Relaxed surfaces of GaAl3As4 (P-4m2)

Miller indices refer to the conventional cell with roughly a = 4.0 Å, c = 11.3 Å. A slab's termination, or an adsorbate's site, needn't be the most stable one. Unless it was free, the lattice is the bulk crystal's, which may come from another functional.

A (100) slab (9 Al, 12 As and 3 Ga atoms), relaxed in r2SCAN with the first 8 atoms held:
24
Lattice="4.0142 0 0 0 11.3464 0 0 0 23.9754" pbc="T T F"
Ga 0 0 10.984
As 2.007 1.42 10.984
Al 0 5.673 10.984
As 2.007 7.093 10.984
Al 2.007 2.833 12.991
As 0 4.253 12.991
Al 2.007 8.513 12.991
As 0 9.927 12.991
As 2.007 1.566 6.773
As 2.007 7.237 6.772
Ga 0 0.394 7.446
Al 0 6.076 7.44
Al 2.007 2.795 8.911
Al 2.007 8.467 8.905
As 0 4.218 8.988
As 0 9.885 8.994
As 2.007 1.386 14.991
As 2.007 7.063 14.992
Al 0 5.634 15.067
Ga 0 11.302 15.065
Al 2.007 3.237 16.543
Al 2.007 8.912 16.555
As 0 4.404 17.2
As 0 10.085 17.216

A (114) slab (18 Al, 24 As and 6 Ga atoms), relaxed in r2SCAN:
48
Lattice="5.6769 0 0 0 16.0514 0 0 0 23.9768" pbc="T T F"
As 4.179 6.021 6.747
As 4.197 2.004 6.767
As 4.195 10.019 6.756
As 4.197 14.038 6.759
Al 5.35 4.017 7.442
Ga 5.365 8.014 7.437
Al 5.35 12.03 7.449
Al 5.347 16.045 7.451
Al 2.944 2.007 8.881
Ga 2.951 6.012 8.893
Al 2.95 10.023 8.878
Al 2.948 14.037 8.877
As 1.523 4.01 9
As 1.528 8.019 9.014
As 1.528 12.029 9.001
As 1.527 16.047 9.004
As 4.333 1.999 10.942
As 4.335 10.023 10.944
As 4.336 14.036 10.942
Ga 0.09 4.005 11.027
As 4.339 6.014 10.957
Al 0.092 8.018 11.027
Al 0.093 12.029 11.023
Al 0.088 16.045 11.021
Ga 2.928 1.997 12.95
Al 2.93 14.036 12.949
As 1.494 4.003 13.035
Al 2.926 6.009 12.955
As 1.498 8.018 13.035
Al 2.931 10.025 12.954
As 1.496 12.031 13.033
As 1.5 16.04 13.02
As 4.362 1.993 14.977
As 4.365 6.007 14.973
As 4.366 10.025 14.975
As 4.367 14.035 14.962
Al 0.106 3.996 15.096
Al 0.11 8.016 15.1
Al 0.112 12.031 15.099
Ga 0.112 16.042 15.084
Al 2.511 1.985 16.534
Al 2.509 6.008 16.525
Al 2.511 10.023 16.528
Ga 2.527 14.04 16.539
As 1.358 3.998 17.21
As 1.358 8.015 17.218
As 1.357 12.035 17.221
As 1.341 16.032 17.23

A (201) slab (18 Al, 24 As and 6 Ga atoms), relaxed in r2SCAN with the first 18 atoms held:
48
Lattice="4.0142 0 0 0 23.0451 0 0 0 25.5511" pbc="T T F"
As 0 9.425 10.675
Ga 0 22.346 10.923
As 2.007 0.699 11.17
Al 2.007 13.613 11.416
As 0 15.011 11.664
Al 0 4.887 11.911
As 2.007 6.286 12.158
Al 2.007 19.206 12.406
As 0 20.598 12.652
Ga 0 10.474 12.899
As 2.007 11.872 13.146
Al 2.007 1.741 13.393
As 0 3.139 13.64
Al 0 16.06 13.887
As 2.007 17.459 14.135
Al 2.007 7.334 14.382
As 0 8.726 14.628
Ga 0 21.647 14.876
As 2.007 1.658 7.019
Ga 0 0.415 7.41
As 0 15.972 7.472
Al 2.007 14.736 7.899
As 2.007 7.18 8.011
Al 0 5.918 8.47
As 0 21.302 8.527
Al 2.007 20.039 8.853
As 2.007 12.606 9.048
Ga 0 11.295 9.262
Al 2.007 2.435 9.398
As 0 3.817 9.664
Al 0 16.679 9.857
As 2.007 18.081 10.168
Al 2.007 7.985 10.346
As 2.007 23.039 15.053
Al 2.007 12.863 15.485
As 0 14.291 15.565
Al 0 4.149 15.951
As 2.007 5.552 16.08
Al 2.007 18.677 16.411
As 0 20.048 16.663
Al 2.007 1.508 16.94
Ga 0 9.962 16.932
As 2.007 11.299 17.294
Al 0 15.951 17.365
As 0 2.527 17.801
Al 2.007 7.186 17.906
As 2.007 16.957 18.206
As 0 8.191 18.717
